Relaxed point defects in MgB2 (P6/mmm)

Each is one defect in a periodic cell, named by the atoms that it adds and removes. Nearby atoms may have rearranged, and its site needn't be the most stable one. Unless it was free, the lattice is the bulk crystal's, which may come from another functional.

Mn in place of one Mg atom (B48Mg23Mn, net moment 2.6 μB), relaxed in r2SCAN:
72
Lattice="6.1355 0 -7.0274 -3.0677 5.3135 -7.0274 3.0677 5.3135 7.0274" pbc="T T T"
Mg 3.071 5.315 -10.553
B 3.074 3.539 -8.792
B 1.532 4.43 -8.791
B 4.608 4.425 -8.792
B 1.531 6.201 -8.792
B 4.608 6.206 -8.792
B 3.075 7.092 -8.792
Mg 1.537 2.659 -7.026
Mg 4.606 2.657 -7.027
Mg 0.001 5.315 -7.027
Mg 3.071 5.315 -7.03
Mg 4.606 7.974 -7.027
B 4.621 0.877 -5.307
B 3.067 1.775 -5.286
B 6.14 1.754 -5.307
B 0.007 3.541 -5.286
B 3.073 3.54 -5.271
B 6.14 3.548 -5.285
B -1.548 4.438 -5.307
B 1.533 4.429 -5.271
B 4.608 4.427 -5.27
B -1.548 6.192 -5.308
B 1.533 6.202 -5.27
B 4.608 6.204 -5.271
B 0.007 7.09 -5.286
B 3.073 7.091 -5.271
B 6.14 7.083 -5.286
B 3.067 8.856 -5.286
B 6.14 8.877 -5.307
B 4.621 9.754 -5.308
Mg 3.071 0.002 -3.512
Mg -1.53 2.659 -3.512
Mg 1.536 2.657 -3.507
Mg 4.606 2.657 -3.518
Mg 0.001 5.315 -3.518
Mg 3.071 5.316 -3.513
Mg 6.141 5.315 -3.507
Mg 1.536 7.974 -3.507
Mg 4.606 7.974 -3.518
B 3.07 3.54 -1.754
B 1.535 4.426 -1.754
B 4.61 4.429 -1.754
B 1.534 6.204 -1.754
B 4.609 6.202 -1.755
B 3.07 7.091 -1.755
B 1.521 0.876 -1.717
B 0.002 1.754 -1.718
B 3.075 1.774 -1.739
B 0.002 3.548 -1.739
B 6.136 3.541 -1.739
B 7.69 4.438 -1.717
B 7.69 6.193 -1.718
B 0.003 7.082 -1.74
B 6.136 7.089 -1.74
B 0.002 8.877 -1.717
B 3.075 8.856 -1.74
B 1.521 9.754 -1.718
Mn 0.003 0.002 0.001
Mg 1.536 2.657 0.002
Mg 4.605 2.659 0.001
Mg 0.004 5.316 0.001
Mg 3.071 5.315 0.006
Mg 6.141 5.315 0.002
Mg 1.536 7.974 0.002
B 3.068 3.539 1.767
B 1.535 4.425 1.767
B 4.611 4.43 1.767
B 1.535 6.206 1.767
B 4.611 6.201 1.766
B 3.068 7.092 1.767
Mg 1.537 2.659 3.515
Mg 3.071 5.315 3.529
